Relaxed surfaces of Y2C3 (I-43d)

Miller indices refer to the conventional cell with roughly a = 8.2 Å. A slab's termination, or an adsorbate's site, needn't be the most stable one. Unless it was free, the lattice is the bulk crystal's, which may come from another functional.

A (110) slab with OH added as an adsorbate (C24HOY16), relaxed in RPBE with the first 29 atoms held:
42
Lattice="7.1973 0 0 -2.3991 6.7857 0 0 0 26.793" pbc="T T F"
C 2.005 5.79 6.519
C 1.867 4.517 6.587
C -0.876 3.256 7.053
Y 4.823 1.31 7.326
C 5.28 3.876 7.478
Y 1.188 2.443 7.905
Y -0.207 5.727 7.864
C 0.103 0.122 8.32
Y 3.448 4.877 8.511
C 2.969 0.997 8.913
C 6.396 0.836 9.031
C 3.452 2.212 9.337
C 0.987 4.391 9.599
Y 5.757 3.052 10.217
C 0.213 4.939 10.547
Y 0.723 0 10.807
Y 4.322 0 10.807
C 3.811 4.939 11.068
Y 2.158 3.052 11.398
C 4.586 4.391 12.016
C 6.21 1.149 12.277
C -0.213 2.244 12.277
C 2.612 0.698 12.537
Y -0.241 4.748 13.155
C 3.386 0.15 13.486
Y 4.557 2.378 13.746
Y 3.358 5.771 13.746
C 2.187 3.543 14.006
Y 0.958 1.355 14.336
C 1.288 3.878 14.982
C -1.404 5.689 15.217
C 5.789 1.055 15.547
C 4.774 4.797 15.56
Y 1.022 6.508 16.076
C 4.818 1.783 16.19
Y -0.612 3.439 16.512
Y 3.088 3.381 16.625
Y 4.538 6.585 17.162
C 1.978 1.116 17.337
C 1.014 1.956 17.565
O 2.528 5.456 17.821
H 2.121 5.46 18.701

A (110) slab with OH added as an adsorbate (C24HOY16), relaxed in RPBE with the first 29 atoms held:
42
Lattice="7.1973 0 0 -2.3991 6.7857 0 0 0 26.793" pbc="T T F"
C 2.005 5.79 6.519
C 1.867 4.517 6.587
C -0.876 3.256 7.053
Y 4.823 1.31 7.326
C 5.28 3.876 7.478
Y 1.188 2.443 7.905
Y -0.207 5.727 7.864
C 0.103 0.122 8.32
Y 3.448 4.877 8.511
C 2.969 0.997 8.913
C 6.396 0.836 9.031
C 3.452 2.212 9.337
C 0.987 4.391 9.599
Y 5.757 3.052 10.217
C 0.213 4.939 10.547
Y 0.723 0 10.807
Y 4.322 0 10.807
C 3.811 4.939 11.068
Y 2.158 3.052 11.398
C 4.586 4.391 12.016
C 6.21 1.149 12.277
C -0.213 2.244 12.277
C 2.612 0.698 12.537
Y -0.241 4.748 13.155
C 3.386 0.15 13.486
Y 4.557 2.378 13.746
Y 3.358 5.771 13.746
C 2.187 3.543 14.006
Y 0.958 1.355 14.336
C 1.294 3.864 14.981
C -1.366 5.662 15.223
C 4.853 4.69 15.354
C 5.905 1.114 15.488
Y 0.994 6.496 15.973
C 4.92 1.69 16.219
Y -0.596 3.48 16.631
Y 3.192 3.296 16.671
Y 4.649 6.495 17.168
C 2.002 1.109 17.276
C 1.039 1.935 17.55
O 4.803 4.392 18.212
H 4.842 4.221 19.166

A (110) slab with C added as an adsorbate (C25Y16), relaxed in RPBE with the first 29 atoms held:
41
Lattice="7.1973 0 0 -2.3991 6.7857 0 0 0 26.793" pbc="T T F"
C 2.005 5.79 6.519
C 1.867 4.517 6.587
C -0.876 3.256 7.053
Y 4.823 1.31 7.326
C 5.28 3.876 7.478
Y 1.188 2.443 7.905
Y -0.207 5.727 7.864
C 0.103 0.122 8.32
Y 3.448 4.877 8.511
C 2.969 0.997 8.913
C 6.396 0.836 9.031
C 3.452 2.212 9.337
C 0.987 4.391 9.599
Y 5.757 3.052 10.217
C 0.213 4.939 10.547
Y 0.723 0 10.807
Y 4.322 0 10.807
C 3.811 4.939 11.068
Y 2.158 3.052 11.398
C 4.586 4.391 12.016
C 6.21 1.149 12.277
C -0.213 2.244 12.277
C 2.612 0.698 12.537
Y -0.241 4.748 13.155
C 3.386 0.15 13.486
Y 4.557 2.378 13.746
Y 3.358 5.771 13.746
C 2.187 3.543 14.006
Y 0.958 1.355 14.336
C 1.299 3.894 15.003
C -1.514 5.673 15.078
C 5.895 1.162 15.51
C 4.84 4.674 15.5
Y 0.958 6.559 16.011
C 4.94 1.714 16.29
Y 3.118 3.281 16.576
Y -0.421 3.539 16.711
Y 4.572 6.522 17.146
C 1.542 1.494 17.334
C 1.925 0.302 17.894
C -0.344 5.761 17.945

A (110) slab with C added as an adsorbate (C25Y16), relaxed in RPBE with the first 27 atoms held:
41
Lattice="7.1973 0 0 -2.3991 6.7857 0 0 0 26.793" pbc="T T F"
C 1.029 1.978 6.749
C 1.966 1.112 7.001
Y 4.572 6.644 7.123
Y 3.1 3.312 7.681
Y -0.571 3.479 7.757
C 4.867 1.753 8.075
Y 0.981 6.531 8.296
C 4.754 4.78 8.696
C 5.878 1.156 8.779
C -1.448 5.677 9.082
C 1.27 3.865 9.327
Y 0.958 1.355 9.957
C 2.187 3.543 10.287
Y 4.557 2.378 10.547
Y 3.358 5.771 10.547
C 3.386 0.15 10.807
Y -0.241 4.748 11.138
C 2.612 0.698 11.756
C 6.21 1.149 12.016
C -0.213 2.244 12.016
C 4.586 4.391 12.277
Y 2.158 3.052 12.895
C 3.811 4.939 13.225
Y 0.723 0 13.486
Y 4.322 0 13.486
C 0.213 4.939 13.746
Y 5.757 3.052 14.076
C 0.881 4.212 14.695
C 3.489 2.131 14.807
C 6.292 0.747 15.339
C 2.911 1.013 15.285
Y 3.417 4.878 15.846
C 0.083 0.121 15.962
Y 1.122 2.393 16.394
Y -0.182 5.721 16.378
C 5.361 3.865 16.666
Y 4.496 1.441 17.196
C -0.917 3.225 17.286
C 1.898 5.804 17.73
C 2.775 3.293 17.815
C 2.248 4.512 17.949
